Relaxed structures: Pm-3m ThTe(110) on Pm-3m Ca3PN(110)

3 cells of ThTe(110) on 2 of Ca3PN(110), with [1-11] along [1-10]; the film is strained by −0.4% and −0.4% in the plane and +0.5% along its normal. The learned potential PET-MAD placed the film on the substrate, for up to three pairs of terminations. DFT then relaxed up to 6 Å on each side of the interface, with the rest of the substrate held and the rest of the film rigid, and the same atoms of each slab alone.

The interface (42 Ca, 14 N, 14 P, 15 Te and 15 Th atoms), relaxed in r2SCAN+rVV10:
100
Lattice="0 6.6432 0 -9.3948 0 0 0 0 50.4" pbc="T T F"
Ca -7.052 5.434 7.216
Ca -2.354 5.434 7.216
Ca -4.7 3.083 8.252
Ca -0.003 3.083 8.252
N -7.05 3.471 8.277
N -2.353 3.471 8.277
P -4.705 6.525 8.563
P -0.007 6.525 8.563
Ca -7.047 1.42 9.74
Ca -2.349 1.42 9.74
Ca -7.047 4.696 10.244
Ca -2.349 4.696 10.244
Ca -4.698 0.044 11.643
Ca 0 0.044 11.643
N -7.048 6.624 11.633
N -2.351 6.624 11.633
P -4.704 3.273 11.706
P -0.007 3.273 11.706
Ca -7.046 1.661 13.287
Ca -2.349 1.661 13.287
Ca -7.046 4.982 13.287
Ca -2.349 4.982 13.287
P -4.697 0 14.948
P 0 0 14.948
N -7.046 3.322 14.948
Ca -4.697 3.322 14.948
N -2.349 3.322 14.948
Ca 0 3.322 14.948
Ca -7.046 1.661 16.609
Ca -2.349 1.661 16.609
Ca -7.046 4.982 16.609
Ca -2.349 4.982 16.609
N -7.046 0 18.27
Ca -4.697 0 18.27
N -2.349 0 18.27
Ca 0 0 18.27
P -4.697 3.322 18.27
P 0 3.322 18.27
Ca -7.046 1.661 19.93
Ca -2.349 1.661 19.93
Ca -7.046 4.982 19.93
Ca -2.349 4.982 19.93
P -4.697 0 21.591
P 0 0 21.591
N -7.046 3.322 21.591
Ca -4.697 3.322 21.591
N -2.349 3.322 21.591
Ca 0 3.322 21.591
Ca -7.046 1.661 23.252
Ca -2.349 1.661 23.252
Ca -7.046 4.982 23.252
Ca -2.349 4.982 23.252
P -4.613 3.288 24.815
Ca -4.72 0.148 24.859
N -7.032 6.622 24.93
P -0.104 3.31 24.953
Ca -9.361 6.562 24.997
N -2.36 6.613 24.975
Ca -6.785 4.717 26.391
Ca -2.506 4.88 26.417
Ca -2.329 1.527 26.619
Ca -7.078 1.519 26.797
P -4.677 6.632 27.927
P -0.052 0.082 28.022
N -7.026 3.468 28.308
Ca -9.296 3.115 28.698
Ca -4.906 2.882 29.049
Ca -7.112 5.538 29.354
Ca -2.378 5.951 29.444
N -2.263 3.558 29.563
Th -2.199 3.314 31.677
Te -8.42 4.432 32.092
Th -8.422 1.092 32.21
Te -5.317 2.246 32.16
Te -2.13 0.048 32.296
Th -5.223 5.651 32.301
Th -6.86 3.352 34.826
Te -6.876 0.038 34.909
Th -3.732 1.131 34.883
Te -0.585 2.226 34.89
Te -3.713 4.45 34.91
Th -0.574 5.553 34.858
Te -2.159 0.026 37.606
Th -8.422 1.133 37.606
Te -5.29 2.24 37.606
Th -2.159 3.347 37.606
Te -8.422 4.455 37.606
Th -5.29 5.562 37.606
Te -6.861 0.027 40.295
Te -0.598 2.241 40.295
Te -3.73 4.456 40.295
Th -3.728 1.136 40.355
Th -6.859 3.35 40.355
Th -0.596 5.565 40.355
Th -8.43 1.139 42.843
Th -2.166 3.353 42.843
Th -5.298 5.567 42.843
Te -2.165 0.034 43.187
Te -5.296 2.248 43.187
Te -8.428 4.462 43.187

The strained slab of Pm-3m ThTe(110) alone (15 Te and 15 Th atoms), relaxed in r2SCAN+rVV10:
30
Lattice="0 6.6432 0 -9.3948 0 0 0 0 25.6" pbc="T T F"
Te -2.15 0.033 7.245
Te -5.281 2.247 7.245
Te -8.412 4.461 7.245
Th -8.412 1.14 7.521
Th -2.149 3.353 7.521
Th -5.28 5.568 7.521
Th -3.714 1.14 10.034
Th -6.846 3.354 10.034
Th -0.583 5.569 10.033
Te -6.846 0.032 10.084
Te -0.582 2.247 10.084
Te -3.714 4.461 10.084
Te -2.147 0.031 12.801
Th -8.41 1.138 12.801
Te -5.279 2.245 12.801
Th -2.147 3.352 12.801
Te -8.41 4.46 12.801
Th -5.279 5.567 12.801
Te -6.85 0.032 15.49
Te -0.587 2.246 15.49
Te -3.718 4.461 15.49
Th -3.716 1.141 15.55
Th -6.848 3.356 15.55
Th -0.584 5.57 15.55
Th -8.418 1.144 18.038
Th -2.155 3.358 18.038
Th -5.286 5.572 18.038
Te -2.153 0.039 18.382
Te -5.285 2.253 18.382
Te -8.417 4.467 18.382
